Relaxed point defects in HfZr4O (C2/c)

Each is one defect in a periodic cell, named by the atoms that it adds and removes. Nearby atoms may have rearranged, and its site needn't be the most stable one. Unless it was free, the lattice is the bulk crystal's, which may come from another functional.

One interstitial Be atom (BeHf12O12Zr48), relaxed in r2SCAN with the lattice free:
73
Lattice="5.5414 8.4732 5.9349 -5.5787 8.4856 -5.9174 -14.2478 0.0314 -0.0057" pbc="T T T"
Zr -17.014 7.997 -4.972
Hf -6.101 9.235 -4.145
Zr -16.153 10.894 -3.881
Zr -8.983 8.061 -3.848
Zr -4.859 6.162 -3.263
Zr -11.975 9.001 -3.286
Zr -4.91 11.912 -3.25
O -9.935 4.269 -2.965
O -17.024 7.094 -2.943
O -9.922 9.921 -2.939
Zr -7.872 5.147 -2.621
Zr -14.941 8.016 -2.626
Zr -7.928 10.955 -2.559
Zr -10.843 6.122 -2.055
Zr -3.696 8.928 -2.052
Zr -3.697 3.25 -2.028
Zr -10.885 11.774 -2.046
Hf -6.738 2.368 -1.483
Hf -13.833 5.165 -1.47
Hf -13.895 10.861 -1.493
Hf -6.734 13.741 -1.452
Hf -6.719 7.992 -1.436
Zr -9.823 3.266 -0.913
Zr -2.645 6.1 -0.906
Zr -9.806 8.952 -0.911
Zr -2.661 11.769 -0.924
Zr -9.748 14.562 -0.936
Zr -5.62 10.842 -0.355
Zr -12.841 2.181 -0.266
Zr -5.627 5.14 -0.303
Zr -12.76 8.029 -0.323
Zr -12.733 13.745 -0.327
Zr -5.607 16.508 -0.296
O -10.706 1.398 -0.023
O -3.556 4.25 0.004
O -10.706 7.09 -0.02
O -3.57 9.918 -0.009
O -10.711 12.745 -0.006
O -3.545 15.587 0.042
Zr -8.597 0.531 0.297
Zr -1.485 3.364 0.325
Zr -8.64 6.186 0.315
Zr -1.513 8.999 0.329
Zr -8.637 11.857 0.327
Zr -1.589 14.499 0.36
Be -13.827 16.02 0.446
Zr -4.45 2.393 0.928
Zr -11.625 5.236 0.889
Zr -4.471 8.062 0.892
Zr -11.646 10.917 0.907
Zr -4.536 13.717 0.917
Hf -7.542 3.31 1.442
Hf -7.523 9.025 1.356
Hf -0.377 6.182 1.477
Hf -0.397 11.78 1.526
Hf -7.577 14.66 1.502
Zr -3.402 5.242 2.037
Zr -10.59 8.103 2.002
Zr -3.452 10.893 2.04
Zr -10.559 13.689 2.066
Zr -6.385 6.12 2.598
Zr 0.718 8.989 2.687
Zr -6.432 11.78 2.666
O -11.477 4.271 2.942
O -4.345 7.082 2.936
O -11.479 9.929 2.962
Zr -9.394 5.156 3.231
Zr -9.428 10.841 3.221
Zr -2.288 8.023 3.264
Zr 1.88 6.116 3.883
Zr -5.285 8.892 3.886
Hf -8.307 8.006 4.026
Zr 3.038 8.901 5.026
